Relaxed crystal structures

SrZr(PO4)2 (P-1), relaxed in r2SCAN:
{"group": "P-1", "cell": {"a": 5.142, "b": 7.754, "c": 7.908, "alpha": 92.61, "beta": 95.96, "gamma": 90.33}, "sites": [["Sr", "2i", 0.1982, 0.0239, 0.2702], ["Zr", "2i", 0.1611, 0.5267, 0.2225], ["P", "2i", 0.285, 0.2493, 0.8719], ["P", "2i", 0.2997, 0.7099, 0.6251], ["O", "2i", 0.0622, 0.686, 0.7286], ["O", "2i", 0.0882, 0.2575, 0.7089], ["O", "2i", 0.1922, 0.4175, 0.9663], ["O", "2i", 0.2389, 0.0872, 0.9607], ["O", "2i", 0.2695, 0.5802, 0.4733], ["O", "2i", 0.31, 0.8971, 0.5776], ["O", "2i", 0.4297, 0.7266, 0.168], ["O", "2i", 0.4513, 0.3333, 0.2596]]}

CaLa2ZrO6 (P21/c), relaxed in r2SCAN:
{"group": "P2_1/n", "cell": {"a": 5.797, "b": 6.018, "c": 8.368, "beta": 89.78}, "sites": [["La", "4e", 0.0155, 0.5516, 0.2532], ["Zr", "2a", 0, 0, 0], ["Ca", "2d", 0, 0, 0.5], ["O", "4e", 0.8775, 0.945, 0.2354], ["O", "4e", 0.1808, 0.2892, 0.0711], ["O", "4e", 0.2933, 0.8166, 0.0586]]}

CaLa2ZrO6 (P21), relaxed in r2SCAN:
{"group": "P2_1", "cell": {"a": 5.824, "b": 6.059, "c": 8.513, "beta": 89.72}, "sites": [["La", "2a", 0.7703, 0.553, 0.0075], ["Ca", "2a", 0.7538, 0.4652, 0.4855], ["Zr", "2a", 0.7426, 0.0009, 0.7469], ["La", "2a", 0.7456, 0.0009, 0.2676], ["O", "2a", 0.6249, 0.9423, 0.9868], ["O", "2a", 0.8744, 0.0919, 0.5271], ["O", "2a", 0.9315, 0.2791, 0.8335], ["O", "2a", 0.5913, 0.7027, 0.6682], ["O", "2a", 0.0296, 0.8084, 0.815], ["O", "2a", 0.4276, 0.1504, 0.7135]]}

CaLa2ZrO6 (Ibca), relaxed in r2SCAN:
{"group": "Ibca", "cell": {"a": 10.921, "b": 10.87, "c": 10.815}, "sites": [["Zr", "8b", 0.25, 0.25, 0.25], ["Ca", "8c", 0.9639, 0, 0.25], ["La", "8d", 0.25, 0.9682, 0], ["La", "8e", 0, 0.25, 0.9627], ["O", "16f", 0.3768, 0.1655, 0.3752], ["O", "16f", 0.3746, 0.38, 0.1669], ["O", "16f", 0.1632, 0.3734, 0.3766]]}
